Relaxed surfaces of InFBi2Ba2 (P42/mcm)

Miller indices refer to the conventional cell with roughly a = 7.7 Å, c = 7.2 Å. A slab's termination, or an adsorbate's site, needn't be the most stable one. Unless it was free, the lattice is the bulk crystal's, which may come from another functional.

A (100) slab (16 Ba, 16 Bi, 8 F and 8 In atoms), relaxed in r2SCAN+rVV10:
48
Lattice="7.5259 0 0 0 14.2831 0 0 0 30.8519" pbc="T T F"
F 3.781 8.803 8.224
F 3.781 12.622 8.224
Ba 2.54 10.712 9.128
Ba 5.171 7.309 9.529
Ba 5.171 14.115 9.529
Bi 1.534 0.161 9.924
Ba 2.222 3.571 9.855
Bi 1.534 6.98 9.924
Bi 6.184 10.712 9.864
Bi 5.732 3.571 9.991
In 0.148 8.944 11.602
In 0.148 12.481 11.602
In 7.389 1.777 11.68
In 7.389 5.365 11.68
Bi 1.79 10.712 13.215
Bi 5.912 7.239 13.29
Bi 5.912 14.186 13.29
Bi 1.429 3.571 13.405
Ba 5.31 10.712 13.919
Ba 2.302 0.007 13.974
Ba 5.126 3.571 14.011
Ba 2.302 7.134 13.974
F 3.73 1.781 15.406
F 3.73 5.361 15.406
F 3.796 8.923 15.446
F 3.796 12.502 15.446
Ba 2.4 10.712 16.841
Ba 2.216 3.571 16.933
Ba 5.223 7.149 16.878
Ba 5.223 14.276 16.878
Bi 6.097 10.712 17.447
Bi 1.614 0.097 17.562
Bi 5.736 3.571 17.636
Bi 1.614 7.044 17.562
In 7.378 1.802 19.249
In 7.378 5.339 19.249
In 0.137 8.918 19.172
In 0.137 12.506 19.172
Bi 5.992 7.303 20.928
Bi 1.794 10.712 20.861
Bi 5.992 14.122 20.928
Bi 1.342 3.571 20.988
Ba 5.304 10.712 20.997
Ba 2.354 0.168 21.323
Ba 2.354 6.974 21.323
Ba 4.986 3.571 21.723
F 3.745 1.661 22.628
F 3.745 5.48 22.628

A (100) slab (8 Ba, 8 Bi, 4 F and 4 In atoms), relaxed in r2SCAN+rVV10 with the first 10 atoms held:
24
Lattice="7.1416 0 0 0 7.5259 0 0 0 29.4002" pbc="T T F"
Bi 3.571 1.623 13.286
Bi 0 5.903 13.286
Ba 0 2.311 13.974
Ba 3.571 5.215 13.974
F 1.785 3.763 15.426
F 5.356 3.763 15.426
Ba 3.571 2.311 16.878
Ba 0 5.215 16.878
Bi 0 1.623 17.566
Bi 3.571 5.903 17.566
F 1.785 3.763 8.122
F 5.356 3.763 8.122
Ba 3.571 2.438 9.112
Ba 0 5.088 9.112
Bi 0 1.57 10.004
Bi 3.571 5.956 10.004
In 1.785 0 11.62
In 5.356 0 11.62
In 1.785 0 19.223
In 5.356 0 19.223
Bi 3.571 1.7 20.996
Bi 0 5.826 20.996
Ba 0 2.253 21.145
Ba 3.571 5.273 21.145

A (110) slab (8 Ba, 8 Bi, 4 F and 4 In atoms), relaxed in r2SCAN+rVV10 with the first 4 atoms held:
24
Lattice="7.1416 0 0 0 10.6433 0 0 0 25.7127" pbc="T T F"
Ba 3.571 5.322 12.249
Bi 0 0 12.491
Bi 0 5.322 13.222
Ba 3.571 0 13.464
Bi 0 0 7.836
Ba 3.571 5.322 8.322
F 1.454 5.322 9.543
F 5.688 5.322 9.543
In 1.823 0 10.027
In 5.318 0 10.027
Ba 0 3.174 10.307
Ba 0 7.47 10.307
Bi 3.571 2.351 10.386
Bi 3.571 8.292 10.386
Bi 3.571 2.971 15.327
Bi 3.571 7.672 15.327
Ba 0 2.148 15.405
Ba 0 8.495 15.405
In 1.823 5.322 15.685
In 5.318 5.322 15.685
F 1.454 0 16.169
F 5.688 0 16.169
Ba 3.571 0 17.391
Bi 0 5.322 17.877

A (211) slab (16 Ba, 16 Bi, 8 F and 8 In atoms), relaxed in r2SCAN+rVV10 with the first 24 atoms held:
48
Lattice="10.3751 0 0 0.5434 12.8057 0 0 0 26.4559" pbc="T T F"
In 4.23 0.816 10.945
F 4.502 7.219 10.945
Bi 4.179 3.722 11.049
Ba 4.326 9.929 11.118
Bi 9.741 4.01 11.258
Ba 10.137 10.407 11.466
Ba 6.784 6.127 11.945
Bi 7.18 12.524 12.153
Ba 2.22 6.605 12.293
Bi 1.824 0.006 12.362
In 1.772 2.912 12.467
F 2.044 9.315 12.467
In 9.69 5.008 13.989
F 9.961 11.41 13.989
Bi 9.638 7.913 14.094
Ba 9.242 1.314 14.163
Bi 4.825 8.201 14.303
Ba 4.678 1.793 14.511
Ba 1.868 10.318 14.99
Bi 1.721 3.91 15.198
Ba 7.679 10.797 15.337
Bi 7.283 4.197 15.407
F 6.96 0.7 15.511
In 7.232 7.103 15.511
In 9.966 9.387 8.027
Bi 9.717 12.182 7.994
F 9.606 3.12 8.089
Bi 4.801 12.715 8.203
Ba 9.401 5.67 8.255
F 6.927 4.755 8.518
Ba 4.772 6.24 8.561
Bi 1.801 7.866 8.81
Ba 1.229 1.678 9.051
Ba 7.232 2.233 9.177
In 7.184 11.454 9.245
Bi 7.444 8.495 9.251
In 4.822 9.271 17.211
Bi 4.561 12.23 17.205
Ba 4.23 5.687 17.279
Ba 10.233 6.241 17.405
Bi 9.661 0.053 17.646
Ba 6.69 1.679 17.895
F 4.535 3.164 17.938
Ba 2.061 2.25 18.201
Bi 7.204 8.011 18.253
F 1.856 4.799 18.367
In 2.04 11.338 18.429
Bi 2.288 8.543 18.462

A (111) slab (12 Ba, 12 Bi, 6 F and 6 In atoms), relaxed in r2SCAN+rVV10 with the first 14 atoms held:
36
Lattice="10.3751 0 0 4.9158 9.1366 0 0 0 28.6016" pbc="T T F"
Bi 12.199 3.764 12.167
Bi 9.095 8.959 12.167
Bi 14.657 8.758 12.46
In 1.772 1.059 13.234
F 9.418 5.627 13.234
Ba 11.7 6.991 13.813
Ba 9.242 3.131 14.301
Ba 7.136 6.655 14.301
Ba 4.678 2.795 14.788
F 6.96 4.159 15.368
In 14.605 8.727 15.368
Bi 1.721 1.028 16.141
Bi 7.283 0.827 16.434
Bi 4.179 6.022 16.434
Bi 9.367 3.292 7.889
Bi 4.257 2.649 8.097
In 6.802 3.756 8.769
F 14.443 8.421 9.189
Ba 1.074 1.102 9.553
Ba 7.272 0.443 9.91
Ba 3.821 5.978 10.036
F 11.835 7.026 10.389
Ba 9.598 5.594 10.567
In 4.253 2.503 10.983
Bi 6.556 4.102 11.782
Bi 9.822 5.684 16.82
In 12.124 7.283 17.618
Ba 6.78 4.192 18.035
F 4.543 2.76 18.213
Ba 2.182 3.808 18.566
Ba 4.19 0.207 18.692
Ba 4.929 8.684 19.049
F 1.935 1.365 19.412
In 9.576 6.03 19.833
Bi 12.121 7.137 20.505
Bi 7.011 6.494 20.712
